Relaxed structures from a DFT study of an O vacancy holding one H in amorphous InGaZnO4 of low density (4.75 g/cm³)

They can include metastable forms and reference structures, such as a clean host or a free molecule. Learned potentials proposed many of the starting structures, and made any amorphous part.

A periodic cell (Ga24HIn24O95Zn24, charge +1), relaxed in r2SCAN:
168
Lattice="13.7357 0 0 0 13.7357 0 0 0 13.7357" pbc="T T T"
Ga 3.106 6.076 0.024
Ga 9.73 1.891 0.095
O 13.086 3.263 0.145
O 4.637 4.979 0.122
O 9.204 9.58 0.125
O 12.244 10.092 0.07
O 7.91 1.266 0.218
Ga 9.32 5.054 0.21
Ga 13.126 11.707 0.152
O 6.623 7.453 0.261
O 9.122 12.47 0.285
Ga 6.277 5.686 0.537
Zn 2.74 9.448 0.452
O 10.223 3.544 0.835
Zn 5.199 8.478 0.789
O 6.404 11.913 0.758
O 11.976 12.948 0.85
Zn 8.322 8.072 0.99
O 1.026 11.638 0.951
O 1.858 5.378 1.141
In 4.27 1.922 1.176
In 1.32 3.24 1.207
O 1.079 8.951 1.383
O 4.003 13.542 1.424
O 0.631 0.989 1.533
O 9.168 6.395 1.451
In 8.329 10.971 1.5
Zn 2.035 13.279 1.488
Ga 12.02 3.823 1.609
In 0.137 6.26 1.838
O 4.25 9.703 1.819
O 11.782 5.652 1.872
O 9.885 1.05 1.96
Zn 7.878 0.899 2.18
Ga 10.726 13.2 2.232
O 6.398 5.455 2.377
O 2.829 2.731 2.497
O 7.752 9.258 2.507
Zn 5.495 12.387 2.514
O 0.046 4.135 2.646
O 8.137 2.755 2.836
In 0.887 10.552 2.81
O 5.346 2.712 2.924
Ga 10.295 6.082 2.873
O 9.768 11.751 2.856
O 11.643 2.782 3.1
O 6.643 0 3.215
Ga 6.767 3.842 3.166
Zn 0.065 0.231 3.352
Zn 3.733 4.051 3.39
O 1.492 12.613 3.419
Ga 9.848 2.707 3.465
O 12.689 10.21 3.47
O 0.151 7.345 3.56
Ga 4.125 9.715 3.638
O 11.961 13.167 3.639
Zn 12.265 8.4 3.778
O 10.513 7.601 3.864
O 9.718 4.691 3.976
In 5.904 6.657 4.042
Zn 8.7 8.695 4.039
O 4.675 11.459 3.987
O 2.345 10.039 4.225
Zn 5.564 1.13 4.255
O 4.147 5.546 4.322
In 11.116 11.202 4.357
In 13.096 3.382 4.531
O 4.629 8.225 4.599
O 7.822 7.036 4.66
O 6.812 4.559 4.935
In 3.003 12.385 4.857
O 3.811 0.556 4.977
O 13.532 1.284 4.976
O 9.934 1.598 4.955
Zn 11.593 0.563 5.174
Ga 8.561 5.381 5.273
O 9.797 9.725 5.35
Ga 0.384 7.192 5.359
H 0.998 4.793 5.538
Zn 3.471 6.843 5.593
O 1.408 5.656 5.71
O 12.584 8.018 5.842
O 5.699 1.956 6.069
In 10.579 7.901 6.198
Zn 2.118 9.771 6.168
O 11.119 12.008 6.227
O 1.77 7.978 6.378
Ga 3.843 1.485 6.545
Ga 6.64 3.453 6.466
O 9.558 6.186 6.618
O 8.484 3.73 6.688
O 2.532 11.478 6.72
Zn 0.321 0.891 6.804
In 9.743 2.088 6.932
Zn 13.014 3.924 7.114
O 11.471 0.842 7.184
Zn 10.036 10.67 7.178
O 2.345 0.581 7.377
O 3.718 6.221 7.431
O 13.584 12.87 7.626
O 3.49 2.882 7.65
O 11.152 3.576 7.688
Ga 11.763 12.833 7.802
In 1.724 6.291 7.896
O 13.502 5.592 8.002
O 10.133 8.935 8.002
O 6.19 4.201 8.058
O 0.038 2.339 8.22
In 9.691 4.968 8.26
In 1.724 12.467 8.407
In 4.216 4.616 8.607
O 10.41 11.859 8.712
O 9.541 1.686 9.003
In 2.031 2.139 9.011
In 11.755 2.018 9.133
O 2.19 4.466 9.381
O 10.879 6.216 9.497
Ga 12.713 6.091 9.568
O 12.92 8.007 9.617
Ga 6.81 3.838 9.787
O 1.866 7.213 9.825
In 10.853 8.329 9.759
O 8.498 4.515 9.879
O 1.558 10.933 9.892
O 11.818 13.724 9.904
O 1.567 0.187 10.012
In 0.885 8.984 10.243
O 6.815 2.042 10.362
Ga 10.32 12.614 10.352
Ga 8.609 1.516 10.55
O 5.226 4.474 10.507
Zn 13.522 0.051 10.742
O 11.648 3.376 10.651
Ga 1.619 5.609 10.748
O 3.453 2.035 10.808
O 13.547 5.388 11.087
O 8.856 13.493 11.13
Zn 5.25 1.186 11.246
Zn 9.97 4.165 11.184
O 10.946 8.429 11.781
O 10.751 11.464 11.754
O 0.355 1.725 11.866
Zn 13.044 3.583 11.904
In 1.753 11.587 11.942
Ga 2.195 1.252 12.003
O 8.991 2.617 12.033
O 5.745 13.221 11.957
In 4.087 3.749 12.135
O 2.622 5.239 12.162
O 0.823 9.588 12.213
O 13.616 12.664 12.373
O 10.287 5.537 12.49
Zn 11.627 6.783 12.711
O 2.683 13.363 12.668
Ga 10.622 9.919 12.802
O 11.112 1.079 12.913
O 3.405 10.725 12.89
Zn 7.191 2.825 12.974
Zn 10.656 12.951 13.009
In 7.531 13.151 12.953
O 5.352 2.267 13.053
O 2.666 2.477 13.43
In 4.507 12.353 13.41
O 7.572 4.612 13.544
In 13.055 1.02 13.646
O 13.162 7.15 13.709
O 3.582 7.774 13.669
Ga 13.685 8.879 13.669

A periodic cell (Ga24HIn24O95Zn24, charge +1), relaxed in HSE06:
168
Lattice="13.7357 0 0 0 13.7357 0 0 0 13.7357" pbc="T T T"
Ga 3.084 6.072 0
O 12.248 10.106 0.038
Ga 9.733 1.882 0.108
O 4.626 4.997 0.112
O 9.211 9.582 0.104
Ga 13.152 11.706 0.136
O 7.914 1.253 0.223
O 13.085 3.258 0.157
Ga 9.311 5.048 0.217
O 6.617 7.44 0.255
O 9.117 12.453 0.256
Ga 6.269 5.68 0.544
Zn 2.723 9.453 0.453
Zn 5.162 8.465 0.708
O 6.407 11.915 0.749
O 10.223 3.542 0.827
O 11.995 12.943 0.83
Zn 8.313 8.077 0.973
O 1.016 11.651 0.996
O 1.819 5.388 1.106
In 4.264 1.925 1.173
In 1.32 3.249 1.213
O 9.172 6.399 1.446
O 1.055 8.976 1.385
O 3.999 13.555 1.401
O 0.627 0.99 1.543
In 8.351 10.966 1.48
Zn 2.035 13.277 1.536
Ga 12.01 3.82 1.613
In 0.114 6.254 1.836
O 4.241 9.658 1.808
O 9.9 1.031 1.944
O 11.775 5.641 1.893
Zn 7.908 0.899 2.198
Ga 10.75 13.194 2.218
O 6.379 5.448 2.385
O 2.841 2.751 2.48
O 7.779 9.274 2.492
Zn 5.515 12.389 2.509
O 0.041 4.126 2.643
O 8.153 2.766 2.84
In 0.871 10.557 2.827
O 9.793 11.742 2.83
O 5.356 2.703 2.923
Ga 10.288 6.096 2.875
O 11.621 2.811 3.119
Ga 6.771 3.839 3.17
O 6.661 13.731 3.222
Zn 0.071 0.225 3.376
Zn 3.762 4.038 3.403
Ga 9.839 2.762 3.517
O 12.694 10.21 3.522
O 1.503 12.612 3.455
O 0.136 7.321 3.563
Ga 4.116 9.7 3.618
O 11.958 13.168 3.639
Zn 12.264 8.393 3.801
O 10.499 7.607 3.869
O 9.702 4.72 3.993
In 5.896 6.65 4.046
Zn 8.684 8.7 4.046
O 4.665 11.444 3.964
O 2.341 10.026 4.211
Zn 5.588 1.119 4.275
O 4.166 5.53 4.347
In 11.105 11.209 4.355
In 13.1 3.39 4.529
O 4.628 8.216 4.586
O 7.795 7.041 4.674
O 6.826 4.543 4.94
In 3.025 12.374 4.867
O 3.842 0.529 5.003
O 13.516 1.297 4.98
O 9.922 1.629 4.98
Zn 11.576 0.581 5.163
Ga 8.547 5.402 5.291
Ga 0.379 7.171 5.361
O 9.793 9.728 5.354
H 1.024 4.786 5.543
Zn 3.479 6.837 5.605
O 1.416 5.651 5.713
O 12.568 7.97 5.847
O 5.713 1.952 6.087
Zn 2.119 9.764 6.149
In 10.569 7.913 6.204
O 11.086 12.022 6.211
O 1.755 7.971 6.379
Ga 6.651 3.45 6.476
Ga 3.86 1.464 6.563
O 9.541 6.209 6.635
O 8.489 3.736 6.705
O 2.537 11.472 6.717
Zn 0.306 0.895 6.812
In 9.751 2.104 6.953
Zn 13.021 3.933 7.136
O 11.472 0.851 7.187
Zn 10.001 10.687 7.176
O 2.342 0.574 7.364
O 3.723 6.216 7.444
O 13.573 12.851 7.603
O 3.516 2.846 7.685
O 11.15 3.584 7.709
Ga 11.754 12.837 7.778
In 1.738 6.304 7.898
O 13.525 5.611 8.005
O 10.145 8.948 8.002
O 6.185 4.204 8.056
O 0.04 2.337 8.235
In 9.701 4.984 8.264
In 1.709 12.46 8.387
In 4.215 4.604 8.604
O 10.405 11.881 8.7
O 9.542 1.679 9.003
In 2.034 2.111 9.006
In 11.753 2.016 9.14
O 2.201 4.468 9.359
O 10.902 6.23 9.479
Ga 12.735 6.112 9.567
O 12.927 8.024 9.641
In 10.863 8.33 9.744
Ga 6.814 3.848 9.779
O 1.859 7.214 9.824
O 11.822 0 9.909
O 8.505 4.517 9.866
O 1.577 10.917 9.876
O 1.552 0.178 9.968
O 6.815 2.051 10.348
In 0.899 8.982 10.255
Ga 10.321 12.631 10.337
Ga 8.602 1.516 10.545
O 5.226 4.468 10.5
O 11.641 3.352 10.665
Ga 1.631 5.596 10.727
Zn 13.529 0.036 10.756
O 3.437 2.039 10.818
O 13.565 5.371 11.063
O 8.854 13.496 11.12
Zn 5.248 1.189 11.234
Zn 9.964 4.154 11.195
O 10.753 11.482 11.736
O 10.913 8.449 11.756
O 0.361 1.698 11.896
Zn 13.044 3.578 11.905
In 1.787 11.579 11.907
Ga 2.201 1.261 12.029
O 8.981 2.605 12.033
O 5.759 13.229 11.96
In 4.096 3.752 12.131
O 2.626 5.221 12.143
O 0.844 9.577 12.218
O 13.663 12.617 12.351
O 10.27 5.536 12.498
O 2.719 13.356 12.603
Zn 11.572 6.826 12.722
Ga 10.62 9.94 12.779
O 11.122 1.083 12.931
O 3.411 10.741 12.899
Zn 7.194 2.813 12.989
Zn 10.66 12.956 13.006
In 7.534 13.151 12.951
O 5.342 2.277 13.057
O 2.664 2.48 13.443
In 4.512 12.366 13.397
O 7.564 4.6 13.572
O 3.536 7.774 13.621
In 13.053 1.034 13.668
O 13.116 7.168 13.73
Ga 13.678 8.881 13.667
